Relaxed structures from a DFT study of SiH2Br adsorbed on Si-terminated C54-TiSi2(111)

They can include metastable forms and reference structures, such as a clean host or a free molecule. Learned potentials proposed many of the starting structures, and made any amorphous part.

A slab (BrH2Si49Ti24), relaxed in rev-vdW-DF2 with the first 30 atoms held:
76
Lattice="11.8869 0 0 -3.2621 11.4608 0 0 0 22.5" pbc="T T F"
Si 0.07 2.651 6
Si 6.014 2.651 6
Si 2.945 6.471 6
Si 8.889 6.471 6
Si -0.123 10.292 6
Si 5.82 10.292 6
Si 3.042 1.896 6.934
Si 8.986 1.896 6.934
Si -0.026 5.716 6.934
Si 5.917 5.716 6.934
Si 2.849 9.536 6.934
Si 8.792 9.536 6.934
Ti 5.072 0.384 7.256
Ti 11.016 0.384 7.256
Ti 2.004 4.204 7.256
Ti 7.947 4.204 7.256
Ti -1.065 8.024 7.256
Ti 4.879 8.024 7.256
Ti -0.968 3.448 8.19
Ti 4.975 3.448 8.19
Ti 1.907 7.269 8.19
Ti 7.85 7.269 8.19
Ti -1.162 11.089 8.19
Ti 4.782 11.089 8.19
Si 1.062 1.936 8.512
Si 7.005 1.936 8.512
Si 3.937 5.757 8.512
Si 9.88 5.757 8.512
Si 0.868 9.577 8.512
Si 6.812 9.577 8.512
Si 3.992 1.21 9.454
Si 9.941 1.209 9.462
Si 0.927 5.038 9.456
Si 6.855 5.049 9.45
Si -2.139 8.848 9.456
Si 3.797 8.856 9.452
Si 2.926 3.463 9.736
Si -0.145 7.275 9.728
Si 5.787 7.285 9.736
Si 2.717 11.091 9.722
Si 8.671 11.09 9.726
Si 8.83 3.465 9.751
Si -0.009 2.724 10.511
Si 5.905 2.728 10.517
Si 2.826 6.521 10.54
Si 8.759 6.505 10.525
Si -0.244 10.341 10.539
Si 5.697 10.336 10.538
Ti 1.984 1.181 11.127
Ti 7.923 1.173 11.107
Ti -1.068 5.007 11.143
Ti 4.866 5.011 11.144
Ti 1.797 8.825 11.12
Ti 7.742 8.827 11.131
Ti 4.913 0.444 11.884
Ti 10.885 0.432 11.89
Ti 1.855 4.29 11.885
Ti -1.183 8.11 11.88
Ti 4.71 8.101 11.893
Ti 7.774 4.291 11.997
Si -2.322 10.385 12.248
Si 9.742 2.695 12.297
Si 3.774 2.753 12.267
Si 0.727 6.575 12.278
Si 6.653 6.599 12.279
Si 3.606 10.4 12.252
Si 0.22 2.598 12.869
Si 6.087 2.551 12.855
Si 3.062 6.448 12.901
Si 8.981 6.564 12.866
Si 0.006 10.258 12.906
Si 5.933 10.284 12.9
H 7.735 4.387 14.021
Si 9 3.547 14.349
H 9.894 4.436 15.145
Br 8.196 1.983 15.76

A slab (BrH2Si49Ti24), relaxed in rev-vdW-DF2 with the first 30 atoms held:
76
Lattice="11.8869 0 0 -3.2621 11.4608 0 0 0 22.5" pbc="T T F"
Si 0.07 2.651 6
Si 6.014 2.651 6
Si 2.945 6.471 6
Si 8.889 6.471 6
Si -0.123 10.292 6
Si 5.82 10.292 6
Si 3.042 1.896 6.934
Si 8.986 1.896 6.934
Si -0.026 5.716 6.934
Si 5.917 5.716 6.934
Si 2.849 9.536 6.934
Si 8.792 9.536 6.934
Ti 5.072 0.384 7.256
Ti 11.016 0.384 7.256
Ti 2.004 4.204 7.256
Ti 7.947 4.204 7.256
Ti -1.065 8.024 7.256
Ti 4.879 8.024 7.256
Ti -0.968 3.448 8.19
Ti 4.975 3.448 8.19
Ti 1.907 7.269 8.19
Ti 7.85 7.269 8.19
Ti -1.162 11.089 8.19
Ti 4.782 11.089 8.19
Si 1.062 1.936 8.512
Si 7.005 1.936 8.512
Si 3.937 5.757 8.512
Si 9.88 5.757 8.512
Si 0.868 9.577 8.512
Si 6.812 9.577 8.512
Si 9.929 1.225 9.438
Si 4.001 1.213 9.456
Si 0.925 5.03 9.457
Si 6.869 5.03 9.46
Si 3.797 8.844 9.459
Si -2.137 8.851 9.457
Si 2.918 3.452 9.735
Si 8.863 3.462 9.728
Si -0.145 7.278 9.738
Si 5.789 7.27 9.731
Si 2.734 11.094 9.736
Si 8.664 11.092 9.725
Si 5.893 2.702 10.538
Si 2.814 6.515 10.543
Si 8.773 6.515 10.541
Si -0.228 10.343 10.529
Si 5.707 10.355 10.537
Si -0.061 2.708 10.557
Ti 1.995 1.18 11.117
Ti 7.938 1.191 11.137
Ti -1.081 5.01 11.113
Ti 4.865 5.002 11.127
Ti 1.801 8.825 11.145
Ti 7.736 8.807 11.096
Ti 10.876 0.434 11.921
Ti 4.933 0.453 11.892
Ti 1.841 4.252 11.902
Ti 7.822 4.259 11.902
Ti -1.206 8.093 11.903
Ti 4.733 8.077 11.907
Si 9.821 2.763 12.241
Si 6.693 6.561 12.248
Si 3.805 2.75 12.267
Si 0.739 6.562 12.266
Si -2.359 10.377 12.258
Si 3.63 10.398 12.26
Si 6.144 2.614 12.897
Si 3.074 6.413 12.903
Si 9.023 6.441 12.903
Si 5.962 10.203 12.879
Si -0.03 10.284 12.89
Si 0.293 2.487 12.965
Si 11.145 0.024 14.477
H 8.191 10.162 15.124
H 10.079 0.657 15.326
Br 1.056 1.337 15.408

A slab (BrH2Si49Ti24), relaxed in rev-vdW-DF2 with the first 30 atoms held:
76
Lattice="11.8869 0 0 -3.2621 11.4608 0 0 0 22.5" pbc="T T F"
Si 0.07 2.651 6
Si 6.014 2.651 6
Si 2.945 6.471 6
Si 8.889 6.471 6
Si -0.123 10.292 6
Si 5.82 10.292 6
Si 3.042 1.896 6.934
Si 8.986 1.896 6.934
Si -0.026 5.716 6.934
Si 5.917 5.716 6.934
Si 2.849 9.536 6.934
Si 8.792 9.536 6.934
Ti 5.072 0.384 7.256
Ti 11.016 0.384 7.256
Ti 2.004 4.204 7.256
Ti 7.947 4.204 7.256
Ti -1.065 8.024 7.256
Ti 4.879 8.024 7.256
Ti -0.968 3.448 8.19
Ti 4.975 3.448 8.19
Ti 1.907 7.269 8.19
Ti 7.85 7.269 8.19
Ti -1.162 11.089 8.19
Ti 4.782 11.089 8.19
Si 1.062 1.936 8.512
Si 7.005 1.936 8.512
Si 3.937 5.757 8.512
Si 9.88 5.757 8.512
Si 0.868 9.577 8.512
Si 6.812 9.577 8.512
Si 3.995 1.209 9.46
Si 9.934 1.211 9.455
Si 6.869 5.037 9.456
Si 0.912 5.051 9.451
Si -2.147 8.855 9.453
Si 3.804 8.851 9.455
Si 8.87 3.465 9.736
Si -0.156 7.286 9.737
Si 5.798 7.276 9.729
Si 2.727 11.094 9.729
Si 8.66 11.091 9.722
Si 2.887 3.465 9.752
Si -0.036 2.73 10.51
Si 5.935 2.721 10.505
Si 2.817 6.511 10.524
Si 8.769 6.522 10.541
Si -0.244 10.34 10.538
Si 5.699 10.344 10.538
Ti 1.979 1.173 11.106
Ti 7.926 1.183 11.132
Ti -1.076 5.01 11.15
Ti 4.873 5.003 11.145
Ti 1.798 8.829 11.131
Ti 7.738 8.826 11.119
Ti 4.936 0.44 11.892
Ti 10.855 0.443 11.886
Ti 7.796 4.294 11.882
Ti -1.232 8.101 11.894
Ti 4.758 8.114 11.877
Ti 1.836 4.301 11.999
Si -2.337 10.399 12.249
Si 3.782 2.692 12.318
Si 9.708 2.756 12.271
Si 0.715 6.604 12.274
Si 6.668 6.578 12.279
Si 3.615 10.388 12.252
Si 0.132 2.556 12.838
Si 6.142 2.625 12.859
Si 9.003 6.45 12.903
Si 3.053 6.554 12.866
Si -0.007 10.275 12.899
Si 5.945 10.259 12.906
H 1.755 4.409 14.029
Si 2.867 3.379 14.373
H 2.213 2.353 15.236
Br 4.263 4.548 15.7

A slab (BrH2Si49Ti24), relaxed in rev-vdW-DF2 with the first 30 atoms held:
76
Lattice="11.8869 0 0 -3.2621 11.4608 0 0 0 22.5" pbc="T T F"
Si 0.07 2.651 6
Si 6.014 2.651 6
Si 2.945 6.471 6
Si 8.889 6.471 6
Si -0.123 10.292 6
Si 5.82 10.292 6
Si 3.042 1.896 6.934
Si 8.986 1.896 6.934
Si -0.026 5.716 6.934
Si 5.917 5.716 6.934
Si 2.849 9.536 6.934
Si 8.792 9.536 6.934
Ti 5.072 0.384 7.256
Ti 11.016 0.384 7.256
Ti 2.004 4.204 7.256
Ti 7.947 4.204 7.256
Ti -1.065 8.024 7.256
Ti 4.879 8.024 7.256
Ti -0.968 3.448 8.19
Ti 4.975 3.448 8.19
Ti 1.907 7.269 8.19
Ti 7.85 7.269 8.19
Ti -1.162 11.089 8.19
Ti 4.782 11.089 8.19
Si 1.062 1.936 8.512
Si 7.005 1.936 8.512
Si 3.937 5.757 8.512
Si 9.88 5.757 8.512
Si 0.868 9.577 8.512
Si 6.812 9.577 8.512
Si -2.148 8.864 9.448
Si 3.992 1.213 9.462
Si 9.933 1.21 9.45
Si 0.918 5.032 9.456
Si 6.869 5.027 9.451
Si 3.798 8.849 9.464
Si 8.858 3.455 9.726
Si -0.17 7.281 9.741
Si 5.795 7.27 9.719
Si 2.726 11.094 9.738
Si 8.668 11.099 9.728
Si 2.915 3.463 9.752
Si -0.05 2.709 10.509
Si 5.899 2.704 10.536
Si 2.812 6.499 10.49
Si 8.766 6.534 10.549
Si -0.244 10.334 10.537
Si 5.7 10.346 10.542
Ti 1.986 1.18 11.137
Ti 7.934 1.185 11.124
Ti -1.095 4.993 11.085
Ti 4.876 5.013 11.125
Ti 7.737 8.831 11.109
Ti 1.792 8.809 11.172
Ti 4.937 0.447 11.9
Ti 10.848 0.444 11.888
Ti 7.799 4.278 11.888
Ti -1.235 8.101 11.896
Ti 4.787 8.13 11.87
Ti 1.863 4.277 12.014
Si 3.813 2.742 12.244
Si 9.74 2.762 12.252
Si 6.706 6.58 12.253
Si -2.348 10.398 12.255
Si 3.619 10.394 12.255
Si 0.591 6.528 12.515
Si 0.166 2.549 12.843
Si 3.122 6.536 12.788
Si 6.147 2.609 12.897
Si 9.061 6.39 12.909
Si -0.016 10.283 12.893
Si 5.957 10.268 12.913
H 2.081 4.156 13.963
Si 1.164 5.359 14.454
H 2.07 6.026 15.438
Br -0.46 4.399 15.727
